Relaxed structures from a DFT study of these cases:
- a single W adatom on bare monoclinic HfO2(-111)
- a 2-atom W cluster on bare monoclinic HfO2(-111)
- a 3-atom W cluster on bare monoclinic HfO2(-111)
- a 4-atom W cluster on bare monoclinic HfO2(-111)
- a 5-atom W cluster on bare monoclinic HfO2(-111)
- a 6-atom W cluster on bare monoclinic HfO2(-111)

They can include metastable forms and reference structures, such as a clean host or a free molecule. Learned potentials proposed many of the starting structures, and made any amorphous part.

A slab (Hf36O72W6), relaxed in r2SCAN+rVV10 with the first 36 atoms held:
114
Lattice="11.8704 0 0 -4.9449 11.0328 0 0 0 27.3" pbc="T T F"
O 7.924 3.174 2
O 2.319 6.852 2
O -3.286 10.529 2
O 10.59 0.416 2.448
O 4.985 4.093 2.448
O -0.62 7.771 2.448
O 4.385 0.5 2.553
O -1.22 4.177 2.553
O 5.045 7.855 2.553
O 8.164 0.628 2.949
Hf 9.442 2.306 2.904
O 2.559 4.306 2.949
Hf 3.837 5.984 2.904
O -3.046 7.983 2.949
Hf -1.768 9.662 2.904
O 1.771 1.988 3.136
O 8.036 5.665 3.136
O 2.431 9.343 3.136
Hf 3.79 2.556 3.16
Hf -1.815 6.234 3.16
Hf 4.451 9.911 3.16
Hf 6.25 0.095 3.445
Hf 0.579 0.316 3.425
Hf 0.645 3.772 3.445
Hf 6.844 3.994 3.425
Hf 6.91 7.45 3.445
Hf 1.239 7.671 3.425
O 5.826 2.098 3.943
O 0.221 5.776 3.943
O 6.486 9.454 3.943
O -0.571 2.208 4.154
O 5.695 5.886 4.154
O 0.09 9.564 4.154
O 8.513 3.06 4.492
O 2.908 6.738 4.492
O -2.697 10.416 4.492
O 3.73 2.896 5.145
O -1.882 6.56 5.101
O 4.386 10.224 5.139
O 6.637 0.174 5.505
O 1.033 3.82 5.505
O 7.278 7.544 5.487
O 0.24 0.272 5.736
O 6.494 3.927 5.736
O 0.886 7.63 5.722
Hf 5.471 2.036 6.029
Hf -0.085 5.691 6.041
Hf 6.134 9.374 6.033
O 4.224 0.427 6.22
Hf -0.283 2.235 6.301
O -1.371 4.09 6.259
Hf 5.985 5.909 6.272
O 4.888 7.781 6.288
Hf 0.374 9.587 6.274
O 9.62 1.664 6.544
Hf 8.547 3.53 6.49
O 4.054 5.337 6.549
Hf 2.915 7.161 6.524
Hf -2.666 10.899 6.479
O -1.576 9.052 6.569
Hf 8.37 0.073 6.742
Hf -2.841 7.433 6.688
Hf 2.75 3.807 6.802
O 8.04 5.512 7.005
O 1.795 1.849 7.083
O 2.423 9.166 7.068
O 1.641 5.607 7.223
O 7.221 1.915 7.301
O -3.993 9.288 7.273
O -1.129 6.614 7.514
O 5.197 10.289 7.647
O 4.523 2.883 7.664
O -0.306 2.47 8.341
O 5.981 6.228 8.299
O 0.418 10.043 8.316
O 8.822 3.59 8.647
O -2.393 10.918 8.62
O 3.202 7.252 8.691
O -3.216 7.327 8.804
O 3.082 10.985 8.845
O 2.433 3.706 8.922
Hf 1.45 1.757 9.292
Hf 7.618 1.97 9.34
O -0.045 5.076 9.344
Hf 7.605 5.412 9.316
Hf 2.115 9.075 9.292
Hf -3.619 9.349 9.313
Hf -1.238 6.866 9.498
O 0.719 7.509 9.505
Hf 4.491 3.138 9.626
Hf 5.172 10.654 9.611
O 6.509 3.707 9.741
Hf 1.954 5.7 9.719
O 6.32 8.841 9.744
O 0.268 0.102 9.773
O 5.732 1.36 9.861
Hf -1.228 3.509 9.875
Hf 5.098 7.187 9.882
Hf -0.567 10.786 9.862
O 9.478 1.569 10.217
O 4.105 5.14 10.207
O -1.76 8.956 10.202
O 3.289 1.608 10.33
O 9.466 5.354 10.458
O 3.946 9.21 10.536
O 0.438 2.651 10.825
O 6.672 6.304 10.771
O 0.876 9.757 10.887
W 0.504 7.705 11.683
W 3.029 7.992 11.946
W 3.991 5.956 12.123
W -1.214 5.706 12.187
W 0.027 3.799 12.464
W 1.516 5.742 12.585

A slab (Hf36O72W6, net moment 2 μB), relaxed in r2SCAN+rVV10 with the first 36 atoms held:
114
Lattice="11.8704 0 0 -4.9449 11.0328 0 0 0 27.3" pbc="T T F"
O 7.924 3.174 2
O 2.319 6.852 2
O -3.286 10.529 2
O 10.59 0.416 2.448
O 4.985 4.093 2.448
O -0.62 7.771 2.448
O 4.385 0.5 2.553
O -1.22 4.177 2.553
O 5.045 7.855 2.553
O 8.164 0.628 2.949
Hf 9.442 2.306 2.904
O 2.559 4.306 2.949
Hf 3.837 5.984 2.904
O -3.046 7.983 2.949
Hf -1.768 9.662 2.904
O 1.771 1.988 3.136
O 8.036 5.665 3.136
O 2.431 9.343 3.136
Hf 3.79 2.556 3.16
Hf -1.815 6.234 3.16
Hf 4.451 9.911 3.16
Hf 6.25 0.095 3.445
Hf 0.579 0.316 3.425
Hf 0.645 3.772 3.445
Hf 6.844 3.994 3.425
Hf 6.91 7.45 3.445
Hf 1.239 7.671 3.425
O 5.826 2.098 3.943
O 0.221 5.776 3.943
O 6.486 9.454 3.943
O -0.571 2.208 4.154
O 5.695 5.886 4.154
O 0.09 9.564 4.154
O 8.513 3.06 4.492
O 2.908 6.738 4.492
O -2.697 10.416 4.492
O 3.711 2.879 5.104
O -1.876 6.552 5.136
O 4.403 10.247 5.138
O 6.634 0.139 5.504
O 1.011 3.866 5.487
O 7.306 7.527 5.506
O 0.231 0.259 5.736
O 6.499 3.958 5.721
O 0.898 7.63 5.73
Hf 5.489 2.021 6.046
Hf -0.126 5.701 6.027
Hf 6.151 9.386 6.034
O 4.886 7.787 6.186
O 4.227 0.417 6.258
Hf -0.276 2.242 6.298
O -1.376 4.105 6.269
Hf 5.976 5.911 6.271
Hf 0.374 9.594 6.305
O 9.668 1.656 6.546
Hf 8.538 3.488 6.507
Hf 2.946 7.224 6.468
O -1.59 9.03 6.535
Hf -2.672 10.901 6.503
O 4.028 5.386 6.554
Hf 2.76 3.764 6.699
Hf -2.829 7.447 6.734
Hf 8.384 0.103 6.76
O 1.749 1.845 7.035
O 8.049 5.483 7.069
O 2.451 9.198 7.068
O 7.254 1.918 7.185
O 1.612 5.614 7.265
O -3.979 9.284 7.301
O 4.476 3.002 7.51
O -1.057 6.618 7.637
O 5.207 10.218 7.664
O 6.052 6.425 8.296
O -0.318 2.611 8.352
O 0.358 9.803 8.359
O 3.227 7.249 8.601
O 8.8 3.498 8.687
O -2.369 10.953 8.659
O 2.364 3.651 8.813
O -3.177 7.334 8.826
O 8.077 0.003 8.855
O 5.433 1.358 9.123
Hf 7.78 5.389 9.24
Hf 1.966 5.68 9.303
Hf 2.138 9.071 9.256
Hf 1.332 1.779 9.389
Hf 7.374 1.957 9.426
O 6.357 3.826 9.416
Hf -3.58 9.331 9.351
Hf 4.342 3.255 9.531
Hf -1.11 6.935 9.603
Hf 5.175 10.469 9.647
O 0.254 0.037 9.708
O 0.063 5.143 9.781
O 0.937 7.458 9.778
Hf 5.065 7.058 9.872
O 6.425 8.697 9.934
Hf -0.588 10.859 9.882
Hf -1.229 3.491 9.963
O 3.819 5.301 10.149
O -1.731 8.939 10.249
O -2.316 5.429 10.292
O 3.965 8.934 10.315
O 9.808 1.395 10.393
O 3.222 1.705 10.498
O 0.37 2.664 10.822
O 6.478 5.884 10.85
O 1.173 10.041 10.827
W 6.504 3.837 11.635
W 8.594 1.92 11.889
W 6.523 0.583 11.989
W 4.718 2.198 12.133
W 8.2 3.778 13.396
W 6.579 2.239 13.929

A slab (Hf36O72W6), relaxed in r2SCAN+rVV10 with the first 36 atoms held:
114
Lattice="11.8704 0 0 -4.9449 11.0328 0 0 0 27.3" pbc="T T F"
O 7.924 3.174 2
O 2.319 6.852 2
O -3.286 10.529 2
O 10.59 0.416 2.448
O 4.985 4.093 2.448
O -0.62 7.771 2.448
O 4.385 0.5 2.553
O -1.22 4.177 2.553
O 5.045 7.855 2.553
O 8.164 0.628 2.949
Hf 9.442 2.306 2.904
O 2.559 4.306 2.949
Hf 3.837 5.984 2.904
O -3.046 7.983 2.949
Hf -1.768 9.662 2.904
O 1.771 1.988 3.136
O 8.036 5.665 3.136
O 2.431 9.343 3.136
Hf 3.79 2.556 3.16
Hf -1.815 6.234 3.16
Hf 4.451 9.911 3.16
Hf 6.25 0.095 3.445
Hf 0.579 0.316 3.425
Hf 0.645 3.772 3.445
Hf 6.844 3.994 3.425
Hf 6.91 7.45 3.445
Hf 1.239 7.671 3.425
O 5.826 2.098 3.943
O 0.221 5.776 3.943
O 6.486 9.454 3.943
O -0.571 2.208 4.154
O 5.695 5.886 4.154
O 0.09 9.564 4.154
O 8.513 3.06 4.492
O 2.908 6.738 4.492
O -2.697 10.416 4.492
O 3.73 2.896 5.12
O -1.871 6.552 5.135
O 4.389 10.246 5.139
O 6.635 0.154 5.51
O 1.029 3.862 5.498
O 7.3 7.528 5.493
O 0.227 0.253 5.739
O 6.49 3.955 5.725
O 0.903 7.63 5.728
Hf -0.118 5.696 6.034
Hf 6.141 9.377 6.026
Hf 5.488 2.031 6.054
O 4.226 0.414 6.242
O -1.375 4.109 6.242
O 4.872 7.784 6.185
Hf -0.277 2.24 6.291
Hf 5.976 5.914 6.271
Hf 0.374 9.594 6.286
Hf 8.538 3.512 6.5
Hf 2.936 7.226 6.482
O -1.584 9.018 6.528
Hf -2.675 10.884 6.483
O 9.651 1.671 6.563
O 4.038 5.37 6.599
Hf 2.778 3.749 6.738
Hf -2.829 7.433 6.725
Hf 8.374 0.113 6.774
O 1.769 1.83 7.029
O 8.035 5.505 7.042
O 2.421 9.206 7.101
O 7.241 1.944 7.217
O 1.616 5.615 7.276
O -3.998 9.242 7.291
O 4.455 2.883 7.607
O 5.194 10.216 7.649
O -1.058 6.609 7.653
O -0.312 2.573 8.308
O 6.063 6.465 8.28
O 0.326 9.87 8.345
O 3.207 7.263 8.609
O -2.393 10.863 8.584
O 8.897 3.667 8.683
O 2.383 3.675 8.84
O -3.143 7.317 8.841
O 8.068 0.027 8.867
Hf 1.342 1.732 9.314
O 6.314 3.876 9.32
Hf 7.758 5.451 9.258
Hf 1.982 5.7 9.317
Hf 2.112 9.165 9.323
Hf -3.607 9.309 9.338
Hf 7.538 2.1 9.423
O 5.564 1.372 9.492
Hf 4.324 3.168 9.649
Hf -1.081 6.983 9.63
Hf 5.172 10.464 9.625
O 0.266 0.012 9.695
O 0.052 5.191 9.772
Hf 5.021 7.08 9.843
O 0.931 7.519 9.807
Hf -0.649 10.829 9.824
O 6.396 8.699 9.913
Hf -1.137 3.507 9.966
O 3.801 5.31 10.19
O 9.863 1.378 10.275
O 3.182 1.591 10.296
O -1.734 8.963 10.26
O 3.93 8.959 10.327
O -2.304 5.612 10.607
O 0.449 2.666 10.773
O 6.439 5.979 10.806
O 1.086 10.215 10.856
W 6.608 3.929 11.46
W 6.492 1.04 11.683
W 8.833 1.97 11.919
W 8.871 4.388 12.199
W 5.269 2.616 13.015
W 7.476 2.767 13.807

A slab (Hf36O72W6, net moment 2 μB), relaxed in r2SCAN+rVV10 with the first 36 atoms held:
114
Lattice="11.8704 0 0 -4.9449 11.0328 0 0 0 27.3" pbc="T T F"
O 7.924 3.174 2
O 2.319 6.852 2
O -3.286 10.529 2
O 10.59 0.416 2.448
O 4.985 4.093 2.448
O -0.62 7.771 2.448
O 4.385 0.5 2.553
O -1.22 4.177 2.553
O 5.045 7.855 2.553
O 8.164 0.628 2.949
Hf 9.442 2.306 2.904
O 2.559 4.306 2.949
Hf 3.837 5.984 2.904
O -3.046 7.983 2.949
Hf -1.768 9.662 2.904
O 1.771 1.988 3.136
O 8.036 5.665 3.136
O 2.431 9.343 3.136
Hf 3.79 2.556 3.16
Hf -1.815 6.234 3.16
Hf 4.451 9.911 3.16
Hf 6.25 0.095 3.445
Hf 0.579 0.316 3.425
Hf 0.645 3.772 3.445
Hf 6.844 3.994 3.425
Hf 6.91 7.45 3.445
Hf 1.239 7.671 3.425
O 5.826 2.098 3.943
O 0.221 5.776 3.943
O 6.486 9.454 3.943
O -0.571 2.208 4.154
O 5.695 5.886 4.154
O 0.09 9.564 4.154
O 8.513 3.06 4.492
O 2.908 6.738 4.492
O -2.697 10.416 4.492
O 3.736 2.871 5.13
O -1.889 6.553 5.116
O 4.379 10.204 5.144
O 6.64 0.16 5.508
O 1.02 3.824 5.501
O 7.279 7.54 5.492
O 0.23 0.262 5.729
O 6.499 3.929 5.736
O 0.896 7.64 5.714
Hf 5.494 2.025 6.03
Hf 6.139 9.37 6.033
Hf -0.122 5.708 6.061
O 4.235 0.429 6.261
Hf -0.291 2.23 6.294
O -1.376 4.095 6.273
Hf 5.99 5.909 6.297
O 4.898 7.778 6.313
Hf 0.375 9.579 6.284
O 9.618 1.656 6.526
Hf 8.543 3.526 6.495
O 4.047 5.346 6.523
Hf 2.928 7.185 6.512
O -1.589 9.064 6.531
Hf -2.67 10.889 6.461
Hf 2.772 3.79 6.729
Hf -2.832 7.436 6.719
Hf 8.374 0.058 6.755
O 1.788 1.838 7.043
O 8.037 5.512 7.031
O 2.426 9.164 7.105
O 1.654 5.617 7.179
O 7.235 1.902 7.295
O -3.995 9.277 7.276
O 4.545 2.921 7.618
O -1.094 6.719 7.557
O 5.206 10.295 7.651
O -0.314 2.42 8.344
O 5.922 6.152 8.342
O 0.391 9.934 8.345
O 8.828 3.556 8.641
O -2.435 10.927 8.597
O 3.136 7.238 8.721
O 2.434 3.654 8.82
O -3.245 7.312 8.832
O 3.078 10.959 8.867
O -0.142 5.039 9.141
Hf 1.448 1.717 9.233
Hf 7.625 1.958 9.341
Hf 7.597 5.401 9.345
Hf -3.667 9.334 9.321
Hf 1.837 5.588 9.419
Hf 2.091 9.053 9.371
Hf 4.508 3.132 9.593
Hf -1.285 6.899 9.607
Hf 5.158 10.61 9.621
O 5.688 1.366 9.701
O 6.284 8.792 9.736
O 0.252 0.089 9.801
O 6.534 3.679 9.778
O 0.703 7.488 9.751
Hf -0.632 10.813 9.812
Hf -1.229 3.497 9.876
Hf 5.05 7.087 9.99
O 9.487 1.558 10.234
O -1.808 8.994 10.181
O 3.277 1.615 10.302
O 4.137 5.061 10.299
O 9.475 5.311 10.457
O 3.95 9.133 10.51
O 0.512 2.695 10.804
O 6.684 6.315 10.791
O 0.937 10.059 10.889
W 0.76 6.965 11.826
W 2.951 5.751 11.858
W 0.812 4.18 12.099
W -1.126 5.411 12.246
W 3.257 8.174 12.265
W 1.206 9.171 12.623

A slab (Hf36O72W6, net moment 2 μB), relaxed in r2SCAN+rVV10 with the first 36 atoms held:
114
Lattice="11.8704 0 0 -4.9449 11.0328 0 0 0 27.3" pbc="T T F"
O 7.924 3.174 2
O 2.319 6.852 2
O -3.286 10.529 2
O 10.59 0.416 2.448
O 4.985 4.093 2.448
O -0.62 7.771 2.448
O 4.385 0.5 2.553
O -1.22 4.177 2.553
O 5.045 7.855 2.553
O 8.164 0.628 2.949
Hf 9.442 2.306 2.904
O 2.559 4.306 2.949
Hf 3.837 5.984 2.904
O -3.046 7.983 2.949
Hf -1.768 9.662 2.904
O 1.771 1.988 3.136
O 8.036 5.665 3.136
O 2.431 9.343 3.136
Hf 3.79 2.556 3.16
Hf -1.815 6.234 3.16
Hf 4.451 9.911 3.16
Hf 6.25 0.095 3.445
Hf 0.579 0.316 3.425
Hf 0.645 3.772 3.445
Hf 6.844 3.994 3.425
Hf 6.91 7.45 3.445
Hf 1.239 7.671 3.425
O 5.826 2.098 3.943
O 0.221 5.776 3.943
O 6.486 9.454 3.943
O -0.571 2.208 4.154
O 5.695 5.886 4.154
O 0.09 9.564 4.154
O 8.513 3.06 4.492
O 2.908 6.738 4.492
O -2.697 10.416 4.492
O 3.734 2.888 5.136
O -1.872 6.583 5.117
O 4.397 10.243 5.137
O 6.64 0.178 5.496
O 1.031 3.831 5.505
O 7.295 7.543 5.498
O 0.24 0.275 5.728
O 6.489 3.929 5.742
O 0.883 7.635 5.723
Hf 5.486 2.018 6.03
Hf -0.122 5.711 6.043
Hf 6.147 9.379 6.036
O 4.211 0.428 6.19
O -1.381 4.092 6.223
O 4.889 7.788 6.215
Hf -0.287 2.239 6.28
Hf 5.987 5.919 6.291
Hf 0.373 9.596 6.281
O 9.63 1.666 6.545
Hf 8.535 3.53 6.484
Hf 2.935 7.212 6.49
Hf -2.671 10.903 6.491
O 4.044 5.352 6.574
O -1.566 9.046 6.609
Hf 8.378 0.073 6.742
Hf -2.831 7.429 6.739
Hf 2.773 3.777 6.752
O 8.037 5.51 7.022
O 2.423 9.193 7.04
O 1.753 1.845 7.103
O 1.636 5.625 7.206
O 7.213 1.888 7.296
O -3.991 9.297 7.28
O -1.157 6.535 7.601
O 4.528 2.854 7.653
O 5.204 10.282 7.66
O -0.313 2.585 8.336
O 5.987 6.291 8.3
O 0.453 10.144 8.297
O 8.803 3.532 8.587
O -2.408 10.946 8.623
O 3.308 7.358 8.653
O 2.448 3.704 8.831
O -3.212 7.361 8.84
O 3.119 11.003 8.863
Hf 7.596 1.97 9.342
Hf 7.634 5.426 9.314
Hf 2.015 5.762 9.338
O 0.735 7.536 9.277
Hf 2.12 9.118 9.303
Hf -3.62 9.381 9.326
Hf 1.435 1.84 9.354
Hf 4.503 3.14 9.629
O 0.017 5.108 9.557
Hf -1.229 6.87 9.63
Hf 5.173 10.664 9.638
O 6.516 3.718 9.691
O 0.256 0.192 9.803
Hf -1.298 3.49 9.817
O 6.319 8.881 9.775
O 5.725 1.37 9.913
Hf -0.59 10.782 9.852
Hf 5.132 7.182 9.96
O 4.15 5.137 10.134
O -1.804 8.987 10.212
O 3.254 1.637 10.328
O 9.483 1.637 10.251
O 9.494 5.28 10.302
O 3.972 9.288 10.627
O 6.694 6.319 10.772
O 0.786 9.677 10.84
O 0.394 2.95 10.885
W 1.043 7.62 11.532
W 0.874 4.94 11.686
W 3.225 5.644 11.928
W 3.291 8.074 12.216
W 1.286 6.495 13.735
W 3.568 6.581 14.185

A slab (Hf36O72W6), relaxed in r2SCAN+rVV10 with the first 36 atoms held:
114
Lattice="11.8704 0 0 -4.9449 11.0328 0 0 0 27.3" pbc="T T F"
O 7.924 3.174 2
O 2.319 6.852 2
O -3.286 10.529 2
O 10.59 0.416 2.448
O 4.985 4.093 2.448
O -0.62 7.771 2.448
O 4.385 0.5 2.553
O -1.22 4.177 2.553
O 5.045 7.855 2.553
O 8.164 0.628 2.949
Hf 9.442 2.306 2.904
O 2.559 4.306 2.949
Hf 3.837 5.984 2.904
O -3.046 7.983 2.949
Hf -1.768 9.662 2.904
O 1.771 1.988 3.136
O 8.036 5.665 3.136
O 2.431 9.343 3.136
Hf 3.79 2.556 3.16
Hf -1.815 6.234 3.16
Hf 4.451 9.911 3.16
Hf 6.25 0.095 3.445
Hf 0.579 0.316 3.425
Hf 0.645 3.772 3.445
Hf 6.844 3.994 3.425
Hf 6.91 7.45 3.445
Hf 1.239 7.671 3.425
O 5.826 2.098 3.943
O 0.221 5.776 3.943
O 6.486 9.454 3.943
O -0.571 2.208 4.154
O 5.695 5.886 4.154
O 0.09 9.564 4.154
O 8.513 3.06 4.492
O 2.908 6.738 4.492
O -2.697 10.416 4.492
O 3.74 2.884 5.13
O -1.873 6.575 5.137
O 4.381 10.248 5.124
O 6.64 0.186 5.498
O 1.034 3.853 5.496
O 7.29 7.497 5.502
O 0.225 0.278 5.724
O 6.506 3.95 5.729
O 0.887 7.622 5.734
Hf 5.494 2.016 6.03
Hf -0.127 5.706 6.03
Hf 6.143 9.388 6.056
O 4.222 0.433 6.213
O -1.392 4.109 6.178
O 4.882 7.777 6.25
Hf -0.292 2.239 6.271
Hf 5.98 5.915 6.279
Hf 0.383 9.61 6.29
Hf 8.544 3.545 6.487
O 4.017 5.352 6.528
Hf 2.922 7.22 6.487
Hf -2.676 10.854 6.492
O 9.644 1.696 6.59
O -1.542 9.019 6.577
Hf 2.776 3.772 6.715
Hf 8.39 0.072 6.757
Hf -2.839 7.46 6.764
O 1.78 1.822 7.037
O 8.029 5.523 7.098
O 2.407 9.197 7.061
O -3.967 9.273 7.199
O 7.226 1.933 7.287
O 1.603 5.59 7.28
O 4.55 2.93 7.636
O 5.139 10.268 7.609
O -1.077 6.535 7.662
O -0.207 2.787 8.286
O 5.932 6.188 8.331
O 0.376 10.081 8.317
O 8.846 3.583 8.613
O 3.202 7.204 8.593
O -2.333 10.929 8.634
O 2.436 3.674 8.808
O 8.026 0.003 8.873
O -3.146 7.374 8.855
Hf 1.522 1.741 9.211
O 0.132 0.157 9.324
Hf 7.61 2.026 9.334
Hf 7.718 5.471 9.326
Hf 1.982 5.645 9.332
Hf 2 9.143 9.361
Hf -3.66 9.415 9.426
O 6.197 8.72 9.479
Hf 4.507 3.272 9.598
Hf -1.119 6.83 9.636
O 0.888 7.418 9.651
Hf 5.046 10.51 9.679
O 5.704 1.508 9.827
O 6.54 3.836 9.775
Hf 4.945 7.131 9.796
Hf -1.211 3.395 9.866
Hf -0.533 10.893 9.931
O 0.129 5.054 9.951
O 9.427 1.661 10.241
O 3.31 1.779 10.285
O -2.326 5.29 10.323
O 3.85 5.277 10.252
O -1.468 8.841 10.29
O 3.845 8.962 10.337
O 0.262 2.259 10.819
O 6.677 6.512 10.834
O 1.019 10.014 10.804
W 0.347 0.248 11.58
W 7.095 8.331 11.805
W -2.629 9.212 11.977
W 5.905 10.181 13.188
W -3.314 10.937 13.621
W 7.574 8.899 14.252

A slab (Hf36O72W6), relaxed in PBEsol with the first 36 atoms held:
114
Lattice="11.8704 0 0 -4.9449 11.0328 0 0 0 27.3" pbc="T T F"
O 7.924 3.174 2
O 2.319 6.852 2
O -3.286 10.529 2
O 10.59 0.416 2.448
O 4.985 4.093 2.448
O -0.62 7.771 2.448
O 4.385 0.5 2.553
O -1.22 4.177 2.553
O 5.045 7.855 2.553
O 8.164 0.628 2.949
Hf 9.442 2.306 2.904
O 2.559 4.306 2.949
Hf 3.837 5.984 2.904
O -3.046 7.983 2.949
Hf -1.768 9.662 2.904
O 1.771 1.988 3.136
O 8.036 5.665 3.136
O 2.431 9.343 3.136
Hf 3.79 2.556 3.16
Hf -1.815 6.234 3.16
Hf 4.451 9.911 3.16
Hf 6.25 0.095 3.445
Hf 0.579 0.316 3.425
Hf 0.645 3.772 3.445
Hf 6.844 3.994 3.425
Hf 6.91 7.45 3.445
Hf 1.239 7.671 3.425
O 5.826 2.098 3.943
O 0.221 5.776 3.943
O 6.486 9.454 3.943
O -0.571 2.208 4.154
O 5.695 5.886 4.154
O 0.09 9.564 4.154
O 8.513 3.06 4.492
O 2.908 6.738 4.492
O -2.697 10.416 4.492
O 3.735 2.868 5.131
O -1.893 6.548 5.115
O 4.38 10.209 5.141
O 6.638 0.165 5.508
O 1.017 3.825 5.5
O 7.275 7.537 5.486
O 0.234 0.264 5.724
O 6.502 3.927 5.728
O 0.894 7.636 5.712
Hf 5.49 2.021 6.026
Hf 6.133 9.368 6.025
Hf -0.125 5.704 6.057
O 4.237 0.427 6.27
Hf -0.291 2.23 6.285
O -1.383 4.094 6.264
Hf 5.991 5.908 6.283
O 4.9 7.772 6.312
Hf 0.39 9.579 6.295
O 9.617 1.66 6.536
Hf 8.54 3.522 6.492
O 4.052 5.349 6.522
Hf 2.922 7.192 6.517
O -1.586 9.067 6.529
Hf -2.669 10.887 6.455
Hf 2.777 3.796 6.734
Hf -2.833 7.443 6.71
Hf 8.37 0.046 6.765
O 1.789 1.84 7.042
O 8.019 5.512 7.037
O 2.436 9.166 7.088
O 1.657 5.616 7.171
O 7.238 1.899 7.297
O -3.99 9.273 7.26
O -1.101 6.737 7.543
O 4.548 2.926 7.616
O 5.202 10.292 7.634
O -0.309 2.42 8.335
O 5.912 6.138 8.347
O 0.405 9.924 8.354
O 8.825 3.581 8.649
O -2.445 10.925 8.589
O 3.144 7.233 8.734
O 2.441 3.663 8.827
O -3.256 7.293 8.828
O 3.077 10.946 8.884
O -0.188 5.039 9.061
Hf 1.455 1.705 9.219
Hf 7.627 1.96 9.331
Hf 7.594 5.397 9.346
Hf -3.672 9.331 9.301
Hf 1.775 5.585 9.401
Hf 2.112 9.048 9.478
Hf 4.508 3.13 9.599
Hf -1.302 6.904 9.583
Hf 5.17 10.624 9.606
O 5.692 1.371 9.71
O 0.677 7.487 9.728
O 6.284 8.766 9.673
O 0.259 0.076 9.8
O 6.537 3.68 9.773
Hf -0.631 10.811 9.789
Hf -1.224 3.487 9.851
Hf 5.044 7.07 9.95
O 9.491 1.57 10.212
O -1.816 8.98 10.154
O 3.275 1.614 10.285
O 4.184 5.033 10.391
O -2.36 5.309 10.509
O 4.04 9.197 10.583
O 0.481 2.637 10.8
O 6.662 6.316 10.793
O 0.876 10.087 10.927
W 2.898 5.677 11.842
W 0.712 6.94 11.785
W 0.799 4.185 11.997
W 3.204 8.142 12.153
W -1.133 5.389 12.253
W 1.211 9.123 12.606

A slab (Hf36O72W6), relaxed in rev-vdW-DF2 with the first 36 atoms held:
114
Lattice="11.8704 0 0 -4.9449 11.0328 0 0 0 27.3" pbc="T T F"
O 7.924 3.174 2
O 2.319 6.852 2
O -3.286 10.529 2
O 10.59 0.416 2.448
O 4.985 4.093 2.448
O -0.62 7.771 2.448
O 4.385 0.5 2.553
O -1.22 4.177 2.553
O 5.045 7.855 2.553
O 8.164 0.628 2.949
Hf 9.442 2.306 2.904
O 2.559 4.306 2.949
Hf 3.837 5.984 2.904
O -3.046 7.983 2.949
Hf -1.768 9.662 2.904
O 1.771 1.988 3.136
O 8.036 5.665 3.136
O 2.431 9.343 3.136
Hf 3.79 2.556 3.16
Hf -1.815 6.234 3.16
Hf 4.451 9.911 3.16
Hf 6.25 0.095 3.445
Hf 0.579 0.316 3.425
Hf 0.645 3.772 3.445
Hf 6.844 3.994 3.425
Hf 6.91 7.45 3.445
Hf 1.239 7.671 3.425
O 5.826 2.098 3.943
O 0.221 5.776 3.943
O 6.486 9.454 3.943
O -0.571 2.208 4.154
O 5.695 5.886 4.154
O 0.09 9.564 4.154
O 8.513 3.06 4.492
O 2.908 6.738 4.492
O -2.697 10.416 4.492
O 3.728 2.866 5.147
O -1.895 6.546 5.13
O 4.373 10.201 5.157
O 6.641 0.164 5.523
O 1.021 3.827 5.515
O 7.28 7.538 5.5
O 0.228 0.258 5.744
O 6.496 3.924 5.749
O 0.893 7.632 5.73
Hf 5.488 2.023 6.047
Hf 6.133 9.369 6.047
Hf -0.119 5.706 6.077
O 4.234 0.423 6.298
Hf -0.293 2.227 6.311
O -1.381 4.093 6.299
Hf 5.991 5.906 6.311
O 4.898 7.77 6.347
Hf 0.385 9.576 6.32
O 9.612 1.654 6.544
Hf 8.535 3.518 6.514
O 4.046 5.341 6.537
Hf 2.918 7.181 6.536
O -1.59 9.056 6.541
Hf -2.674 10.876 6.476
Hf -2.835 7.425 6.743
Hf 8.369 0.042 6.791
Hf 2.769 3.785 6.765
O 1.783 1.832 7.071
O 8.022 5.509 7.058
O 2.432 9.158 7.127
O 1.651 5.612 7.225
O 7.229 1.896 7.335
O -3.996 9.26 7.303
O -1.09 6.726 7.587
O 4.548 2.922 7.658
O 5.21 10.296 7.675
O -0.331 2.386 8.38
O 5.906 6.117 8.393
O 0.386 9.897 8.397
O -2.443 10.912 8.626
O 8.818 3.574 8.688
O 3.153 7.236 8.783
O 2.421 3.635 8.872
O -3.253 7.275 8.88
O 3.076 10.943 8.922
O -0.175 5.022 9.146
Hf 1.446 1.691 9.272
Hf 7.617 1.953 9.387
Hf 7.579 5.394 9.421
Hf -3.674 9.313 9.357
Hf 1.81 5.566 9.49
Hf 2.107 9.045 9.506
Hf -1.291 6.875 9.642
O 5.678 1.353 9.734
Hf 4.494 3.117 9.651
O 6.271 8.751 9.708
Hf 5.167 10.62 9.663
O 0.69 7.47 9.806
O 0.261 0.058 9.881
Hf -1.235 3.471 9.918
O 6.527 3.668 9.869
Hf -0.639 10.792 9.859
Hf 5.018 7.076 10.007
O -1.818 8.966 10.231
O 9.476 1.565 10.296
O 3.263 1.598 10.364
O 4.118 5.043 10.399
O -2.369 5.292 10.581
O 4.021 9.194 10.644
O 0.477 2.624 10.864
O 6.641 6.309 10.87
O 0.912 10.085 10.976
W 0.714 6.938 11.886
W 2.902 5.678 11.961
W 0.799 4.164 12.092
W 3.219 8.153 12.273
W -1.139 5.383 12.357
W 1.211 9.142 12.695
